Relaxed structures from a DFT study of one Cr atom on free-standing monolayer 1H-MoSe2 with a vacancy of one Mo and three of its Se neighbours (cut from the upper face)

They can include metastable forms and reference structures, such as a clean host or a free molecule. Learned potentials proposed many of the starting structures, and made any amorphous part.

A slab (CrMo26Se51, net moment 2 μB), relaxed in r2SCAN+rVV10:
78
Lattice="14.8664 8.5831 0 -14.8664 8.5831 0 0 0 17" pbc="T T F"
Se -13.282 7.741 6.843
Se -9.916 7.681 6.798
Se 9.89 7.681 6.796
Se 13.256 7.741 6.841
Se -3.311 13.343 6.777
Se -0.012 13.339 6.758
Se 3.286 13.343 6.778
Se -3.241 1.954 6.864
Se 3.216 1.953 6.865
Se -1.61 4.708 6.923
Se 1.585 4.708 6.923
Se -8.266 4.786 6.853
Se -4.947 4.786 6.877
Se 4.922 4.786 6.878
Se 8.24 4.786 6.853
Se -6.609 7.649 6.873
Se -3.293 7.624 6.903
Se -0.013 7.601 6.933
Se 3.268 7.624 6.903
Se 6.583 7.649 6.872
Se -8.288 10.514 6.866
Se -4.96 10.493 6.867
Se -1.649 10.489 6.887
Se 1.624 10.489 6.887
Se 4.935 10.493 6.867
Se 8.263 10.515 6.865
Cr -0.014 0.397 8.198
Mo -11.574 8.578 8.423
Mo 11.548 8.579 8.421
Mo -1.67 14.34 8.356
Mo 1.645 14.34 8.356
Mo -4.947 2.876 8.525
Mo 4.922 2.875 8.526
Mo -6.618 5.738 8.523
Mo 6.592 5.738 8.523
Mo -9.965 5.767 8.464
Mo 9.939 5.767 8.463
Mo -8.29 8.596 8.514
Mo -4.962 8.597 8.539
Mo 4.936 8.597 8.539
Mo 8.264 8.596 8.513
Mo -6.614 11.459 8.512
Mo -3.309 11.482 8.51
Mo -0.013 11.505 8.518
Mo 3.284 11.482 8.511
Mo 6.589 11.459 8.512
Mo -1.6 2.819 8.587
Mo 1.575 2.819 8.587
Mo -3.302 5.71 8.558
Mo -0.013 5.683 8.6
Mo 3.277 5.71 8.558
Mo -1.659 8.595 8.565
Mo 1.634 8.594 8.565
Se -8.316 4.804 10.145
Se 8.291 4.804 10.144
Se -10 7.639 10.143
Se 9.975 7.639 10.142
Se -3.251 13.458 10.11
Se 3.225 13.458 10.111
Se -0.013 13.589 10.08
Se -0.012 1.699 10.206
Se -1.677 4.708 10.242
Se 1.651 4.708 10.242
Se -4.974 4.769 10.193
Se 4.949 4.769 10.193
Se -6.638 7.646 10.181
Se -3.32 7.635 10.21
Se -0.013 7.634 10.231
Se 3.295 7.635 10.21
Se 6.613 7.646 10.18
Se -11.607 10.417 10.167
Se 11.581 10.417 10.167
Se -8.276 10.508 10.17
Se -4.956 10.528 10.177
Se 4.931 10.528 10.178
Se 8.251 10.507 10.169
Se -1.657 10.552 10.186
Se 1.632 10.552 10.186

A slab (CrMo26Se51), relaxed in r2SCAN+rVV10:
78
Lattice="14.8664 8.5831 0 -14.8664 8.5831 0 0 0 17" pbc="T T F"
Se 9.957 7.662 6.749
Se -3.233 13.343 6.749
Se -3.22 1.921 6.793
Se -4.965 4.74 6.792
Se -1.603 4.68 6.826
Se 4.901 4.699 6.795
Se -6.647 7.604 6.795
Se -3.304 7.582 6.783
Se -0.003 7.557 6.82
Se 3.28 7.574 6.795
Se 6.598 7.606 6.763
Se -8.327 10.445 6.795
Se -4.961 10.461 6.763
Se -1.645 10.463 6.782
Se 1.642 10.463 6.792
Se 4.933 10.48 6.783
Se 8.258 10.477 6.782
Se -6.599 13.334 6.753
Se 0.072 13.384 6.793
Se 3.27 13.405 6.826
Se 6.562 13.352 6.82
Se 1.602 4.634 6.877
Se -10.033 7.621 6.877
Se -11.84 10.308 6.9
Se -1.308 16.389 7.181
Mo -3.301 5.678 8.449
Mo 6.6 5.691 8.41
Mo -4.965 8.555 8.429
Mo -1.662 8.552 8.443
Mo 4.946 8.556 8.43
Mo 8.267 8.553 8.424
Mo 11.571 8.591 8.409
Cr -14.318 8.877 8.362
Mo -6.619 11.42 8.41
Mo -3.307 11.433 8.424
Mo -0.006 11.429 8.446
Mo 3.286 11.435 8.45
Mo 6.594 11.418 8.443
Mo 9.914 11.413 8.445
Mo -4.911 14.309 8.394
Mo -1.621 14.276 8.409
Mo -1.638 2.83 8.538
Mo -6.618 5.698 8.455
Mo -0.007 5.657 8.508
Mo 3.282 5.679 8.475
Mo -8.288 8.553 8.475
Mo 1.645 8.553 8.455
Mo -9.978 11.383 8.467
Mo 1.651 14.299 8.537
Mo 4.915 14.299 8.507
Mo 1.609 2.837 8.645
Mo -11.585 8.524 8.645
Se -6.584 13.343 10.045
Se -4.964 4.731 10.103
Se 4.967 4.732 10.09
Se -6.602 7.609 10.107
Se -3.318 7.602 10.094
Se -0.015 7.614 10.117
Se 3.308 7.611 10.107
Se 6.61 7.594 10.072
Se 9.955 7.603 10.069
Se 11.552 10.41 10.122
Se -8.265 10.485 10.09
Se -4.966 10.478 10.072
Se -1.669 10.469 10.088
Se 1.635 10.469 10.103
Se 4.943 10.458 10.094
Se 8.251 10.453 10.088
Se -0.056 13.349 10.122
Se 6.605 13.313 10.117
Se -3.285 13.37 10.069
Se -0.077 1.783 10.159
Se -1.691 4.725 10.157
Se 1.654 4.78 10.22
Se -9.88 7.592 10.22
Se 3.266 13.306 10.157
Se 1.525 16.175 10.159
Se -11.547 10.478 10.251

A slab (CrMo26Se51), relaxed in r2SCAN+rVV10:
78
Lattice="14.8664 8.5831 0 -14.8664 8.5831 0 0 0 17" pbc="T T F"
Se -0.001 13.327 6.749
Se -13.263 7.739 6.839
Se -9.911 7.667 6.843
Se 9.909 7.667 6.844
Se 13.262 7.74 6.84
Se -3.333 13.325 6.781
Se 3.33 13.325 6.78
Se -3.259 1.94 6.878
Se 3.257 1.94 6.878
Se -1.627 4.725 6.932
Se 1.625 4.726 6.931
Se -8.248 4.771 6.883
Se -4.948 4.776 6.912
Se 4.946 4.776 6.912
Se 8.246 4.772 6.884
Se -6.606 7.638 6.907
Se -3.292 7.627 6.928
Se 3.29 7.627 6.928
Se 6.604 7.638 6.907
Se -8.269 10.498 6.897
Se -4.957 10.478 6.894
Se -1.635 10.481 6.91
Se 1.633 10.48 6.91
Se 4.955 10.478 6.894
Se 8.267 10.498 6.898
Se -0.001 7.596 6.954
Mo -1.673 14.336 8.356
Mo 1.672 14.337 8.356
Mo -9.946 5.743 8.493
Mo 9.944 5.743 8.494
Mo -11.579 8.569 8.462
Mo 11.577 8.57 8.463
Mo -6.605 11.448 8.546
Mo 6.603 11.448 8.546
Mo -3.298 11.466 8.526
Mo -0.001 11.515 8.533
Mo 3.296 11.466 8.525
Mo -1.674 2.832 8.592
Mo 1.672 2.833 8.591
Mo -4.947 2.856 8.555
Mo 4.945 2.856 8.555
Mo -6.612 5.729 8.558
Mo -3.294 5.712 8.576
Mo -0.001 5.664 8.606
Mo 3.292 5.712 8.576
Mo 6.609 5.729 8.558
Mo -8.281 8.585 8.551
Mo -4.957 8.587 8.571
Mo -1.649 8.587 8.59
Mo 1.647 8.587 8.59
Mo 4.955 8.587 8.571
Mo 8.278 8.585 8.552
Cr 0 16.529 8.635
Se -0.001 1.503 9.82
Se -3.232 13.444 10.124
Se 3.23 13.444 10.124
Se -0.001 13.664 10.1
Se -4.965 4.759 10.219
Se 4.962 4.758 10.219
Se -9.995 7.613 10.174
Se -6.631 7.636 10.218
Se -3.309 7.631 10.238
Se -0.001 7.614 10.247
Se 3.306 7.631 10.238
Se 6.628 7.636 10.218
Se 9.992 7.614 10.175
Se -11.575 10.394 10.207
Se 11.573 10.394 10.208
Se -8.261 10.495 10.209
Se -4.94 10.52 10.205
Se 4.938 10.52 10.205
Se 8.259 10.495 10.209
Se -1.639 10.555 10.205
Se 1.637 10.554 10.205
Se -6.565 13.372 10.181
Se 6.563 13.372 10.181
Se -1.677 4.694 10.251
Se 1.674 4.694 10.251

A slab (CrMo26Se51, net moment 2 μB), relaxed in r2SCAN+rVV10:
78
Lattice="14.8664 8.5831 0 -14.8664 8.5831 0 0 0 17" pbc="T T F"
Se -0.001 1.901 6.731
Se -13.222 7.634 6.73
Se 13.22 7.634 6.732
Se -3.301 1.906 6.837
Se 3.299 1.906 6.837
Se -0.001 13.356 6.837
Se -8.237 4.756 6.945
Se -1.671 4.785 6.863
Se 1.669 4.785 6.863
Se 8.235 4.756 6.945
Se -9.889 7.639 6.862
Se 9.887 7.639 6.862
Se -0.001 7.657 6.945
Se -3.309 13.328 6.862
Se 3.307 13.328 6.862
Se -4.947 4.753 6.959
Se 4.945 4.753 6.959
Se -6.6 7.626 6.966
Se -3.305 7.64 6.966
Se 3.303 7.639 6.966
Se 6.598 7.625 6.966
Se -8.279 10.491 6.959
Se -4.964 10.486 6.966
Se -1.644 10.508 6.959
Se 1.642 10.508 6.959
Se 4.963 10.486 6.966
Se 8.277 10.491 6.959
Cr 0.002 0.001 8.233
Mo -1.57 2.833 8.426
Mo 1.568 2.832 8.426
Mo -11.631 8.527 8.426
Mo 11.628 8.528 8.426
Mo -1.668 14.392 8.426
Mo 1.667 14.393 8.426
Mo -9.942 5.74 8.539
Mo -0.001 5.688 8.54
Mo 9.941 5.74 8.54
Mo -4.896 2.827 8.592
Mo 4.894 2.827 8.592
Mo -6.599 5.712 8.616
Mo -3.285 5.702 8.596
Mo 3.283 5.702 8.596
Mo 6.597 5.712 8.616
Mo -8.288 8.577 8.596
Mo -4.956 8.584 8.628
Mo -1.647 8.597 8.616
Mo 1.646 8.597 8.616
Mo 4.954 8.584 8.628
Mo 8.286 8.577 8.596
Mo -6.622 11.443 8.616
Mo 6.62 11.443 8.616
Mo -3.297 11.472 8.596
Mo -0.001 11.515 8.592
Mo 3.295 11.472 8.596
Se -3.061 1.768 10.135
Se 3.058 1.767 10.136
Se -0.001 13.634 10.136
Se -1.592 4.651 10.184
Se 1.591 4.65 10.184
Se -8.298 4.791 10.242
Se 8.296 4.791 10.242
Se -10.045 7.637 10.183
Se -0.001 7.587 10.242
Se 10.043 7.637 10.184
Se -3.232 13.464 10.184
Se 3.23 13.464 10.183
Se -4.921 4.731 10.259
Se 4.919 4.731 10.259
Se -6.632 7.626 10.27
Se -3.289 7.612 10.27
Se 3.287 7.612 10.27
Se 6.63 7.626 10.27
Se -8.31 10.479 10.259
Se -4.948 10.514 10.27
Se -1.638 10.54 10.259
Se 1.636 10.54 10.259
Se 4.946 10.514 10.27
Se 8.308 10.48 10.259

A slab (CrMo26Se51), relaxed in r2SCAN+rVV10:
78
Lattice="14.8664 8.5831 0 -14.8664 8.5831 0 0 0 17" pbc="T T F"
Se -9.96 7.678 6.749
Se 3.232 13.359 6.749
Se 3.217 1.938 6.794
Se -4.902 4.715 6.795
Se 1.601 4.697 6.827
Se 4.962 4.756 6.792
Se -6.6 7.623 6.763
Se -3.283 7.592 6.795
Se 0.001 7.574 6.82
Se 3.303 7.598 6.783
Se 6.645 7.62 6.795
Se -8.261 10.493 6.783
Se -4.936 10.497 6.783
Se -1.644 10.48 6.791
Se 1.643 10.48 6.782
Se 4.96 10.477 6.762
Se 8.326 10.461 6.795
Se 6.598 13.35 6.753
Se -6.565 13.369 6.82
Se -3.273 13.421 6.826
Se -0.075 13.401 6.792
Se -1.605 4.654 6.877
Se 10.03 7.637 6.876
Se 11.838 10.327 6.901
Se 1.304 16.406 7.182
Cr -0.547 0.315 8.367
Mo -6.601 5.707 8.411
Mo -11.573 8.607 8.409
Mo -8.269 8.569 8.424
Mo -4.948 8.573 8.43
Mo 1.661 8.569 8.443
Mo 4.963 8.572 8.43
Mo -9.917 11.43 8.446
Mo -6.596 11.434 8.443
Mo 0.004 11.446 8.445
Mo 3.305 11.45 8.424
Mo 6.618 11.436 8.41
Mo -3.288 11.451 8.449
Mo 1.62 14.292 8.408
Mo 4.909 14.325 8.394
Mo 1.636 2.849 8.539
Mo -3.284 5.697 8.475
Mo 0.005 5.675 8.508
Mo 3.3 5.695 8.45
Mo 6.616 5.714 8.455
Mo -1.647 8.57 8.455
Mo 8.286 8.569 8.475
Mo 9.977 11.399 8.467
Mo -4.917 14.315 8.507
Mo -1.653 14.315 8.538
Mo -1.61 2.857 8.644
Mo 11.584 8.541 8.643
Se 6.582 13.359 10.046
Se -4.968 4.749 10.09
Se 4.962 4.748 10.104
Se -9.957 7.619 10.069
Se -6.612 7.61 10.072
Se -3.31 7.628 10.107
Se 0.013 7.631 10.117
Se 3.317 7.619 10.094
Se 6.601 7.626 10.107
Se -11.553 10.426 10.123
Se -8.253 10.47 10.089
Se -4.946 10.475 10.094
Se -1.637 10.486 10.103
Se 1.667 10.486 10.088
Se 4.964 10.494 10.072
Se 8.264 10.502 10.09
Se -6.607 13.33 10.117
Se 0.055 13.366 10.122
Se 3.283 13.386 10.068
Se 0.074 1.807 10.164
Se 1.69 4.744 10.159
Se -1.657 4.799 10.221
Se 9.879 7.609 10.22
Se -3.268 13.322 10.157
Se -1.529 16.19 10.16
Se 11.546 10.494 10.251
